Relaxed structures from a DFT study of Si in place of Hf at the 180° domain wall on (010) in polar orthorhombic (Pca21) Hf0.5Zr0.5O2

They can include metastable forms and reference structures, such as a clean host or a free molecule. Learned potentials proposed many of the starting structures, and made any amorphous part.

The defect with the wall at one place (Hf27O112SiZr28), relaxed in r2SCAN+rVV10:
168
Lattice="5.0629 5.2509 0 -5.0629 5.2509 0 0.001 0.0001 35.2089" pbc="T T T"
O -1.218 1.38 0.222
O -3.766 6.512 0.225
O 1.297 6.512 0.225
O -1.218 6.631 0.223
Hf 0.077 2.81 1.153
Zr -2.456 5.081 1.158
Zr 2.607 5.081 1.158
Hf 0.077 8.061 1.153
O -3.109 3.279 2.115
O 1.954 3.279 2.114
O -0.568 4.561 2.143
O -0.568 9.812 2.143
O -0.549 1.935 2.883
O -3.093 5.907 2.907
O 1.97 5.907 2.907
O -0.549 7.186 2.883
Hf 0.113 0.176 3.858
Hf 0.113 5.427 3.858
Zr -2.418 7.712 3.851
Zr 2.644 7.712 3.851
O -1.144 3.86 4.831
O -3.69 4.023 4.829
O 1.372 4.023 4.829
O -1.144 9.111 4.831
O -1.141 1.232 5.234
O -1.141 6.483 5.234
O -3.688 6.651 5.236
O 1.375 6.651 5.236
Hf 0.114 2.798 6.195
Zr -2.416 5.089 6.202
Zr 2.646 5.088 6.202
Hf 0.114 8.049 6.196
O -3.112 3.298 7.181
O 1.951 3.297 7.179
O -0.568 4.54 7.206
O -0.57 9.789 7.208
O -0.56 1.914 7.901
O -3.101 5.923 7.927
O 1.962 5.921 7.927
O -0.559 7.165 7.901
Hf 0.131 0.171 8.9
Hf 0.131 5.42 8.899
Zr -2.4 7.717 8.892
Zr 2.664 7.715 8.892
O -1.123 3.849 9.878
O -3.67 4.032 9.882
O 1.394 4.031 9.879
O -1.12 9.103 9.886
O -1.118 1.221 10.275
O -1.118 6.478 10.271
O -3.665 6.658 10.27
O 1.397 6.659 10.272
Hf 0.137 2.793 11.247
Zr -2.392 5.091 11.246
Hf 0.136 8.046 11.239
Zr 2.663 5.088 11.252
O -3.107 3.31 12.237
O 1.965 3.297 12.233
O -0.554 4.539 12.245
O -0.577 9.769 12.286
O -0.551 1.909 12.942
O -0.546 7.163 12.942
O -3.092 5.936 12.959
O 1.971 5.932 12.959
Hf 0.162 0.169 13.943
Hf 0.146 5.416 13.942
Zr -2.355 7.717 13.939
Zr 2.672 7.717 13.938
O -1.1 3.842 14.913
O 1.43 4.043 14.911
O -3.644 4.054 14.941
O -1.074 9.076 15.032
O -1.099 1.201 15.312
O -1.106 6.436 15.302
O -3.638 6.668 15.295
O 1.4 6.667 15.3
Hf 0.164 2.786 16.251
Zr -2.394 5.088 16.311
Zr 2.692 5.079 16.303
Hf 0.166 8.02 16.36
O -3.065 3.251 17.242
O 1.945 3.311 17.248
O -0.639 4.437 17.335
O -0.525 9.79 17.556
O -0.437 1.792 17.937
O 1.829 5.929 17.89
O -0.709 7.08 17.909
O -3.304 5.852 18.01
Si 0.221 0.236 18.784
Zr 2.773 7.581 18.872
Hf 0.096 5.394 18.956
Zr -2.476 7.685 18.977
O -4.031 4.273 19.833
O 1.3 4.081 19.937
O 4.027 6.053 19.938
O -1.266 3.709 19.986
O -1.383 8.788 20.192
O -1.134 6.317 20.302
O 1.463 6.721 20.277
O 1.358 1.488 20.355
Zr -2.565 5.1 21.245
Hf 0.125 2.857 21.344
Zr 2.713 5.067 21.274
Hf 0.092 8.007 21.283
O -3.168 3.333 22.207
O 1.848 3.367 22.334
O -0.658 4.548 22.3
O -0.593 9.772 22.317
O -0.714 1.855 22.881
O 1.869 5.944 22.989
O -3.186 5.951 23.008
O -0.641 7.181 22.998
Zr 2.554 7.706 23.947
Hf 0.046 0.181 23.991
Hf 0.043 5.428 23.964
Zr -2.48 7.712 23.997
O 1.273 3.897 24.948
O -1.244 3.991 24.926
O 3.821 4.01 24.948
O 1.27 9.147 24.912
O -1.216 1.281 25.335
O 1.301 1.385 25.368
O -1.21 6.508 25.374
O 1.306 6.641 25.363
Hf 0.008 2.817 26.305
Zr -2.512 5.078 26.305
Zr 2.54 5.095 26.307
Hf 0.014 8.062 26.305
O -1.86 3.283 27.265
O -4.396 4.564 27.286
O 0.662 4.567 27.297
O -1.859 8.535 27.266
O 0.651 1.941 28.034
O 0.654 7.191 28.034
O -1.868 5.907 28.057
O 3.203 5.913 28.05
Hf 0.002 0.181 29.007
Hf -0.003 5.433 29.012
Zr -2.533 7.713 28.999
Zr 2.532 7.713 29.005
O 1.262 3.869 29.975
O -1.255 4.02 29.972
O 3.808 4.022 29.971
O 1.262 9.12 29.973
O -1.258 1.395 30.388
O -3.805 6.492 30.387
O 1.259 6.493 30.388
O -1.259 6.648 30.39
Hf 0.005 2.804 31.342
Zr -2.527 5.089 31.349
Zr 2.537 5.087 31.349
Hf 0.004 8.056 31.342
O -1.856 3.283 32.302
O 0.663 4.561 32.327
O -1.856 8.535 32.303
O 0.663 9.812 32.327
O 0.676 1.94 33.07
O -1.847 5.903 33.099
O 3.217 5.903 33.099
O 0.675 7.191 33.07
Hf 0.033 0.186 34.048
Hf 0.033 5.437 34.048
Zr -2.497 7.706 34.042
Zr 2.566 7.706 34.041
O -1.189 3.888 34.986
O -3.737 4.004 34.989
O 1.326 4.004 34.989
O -1.189 9.139 34.987
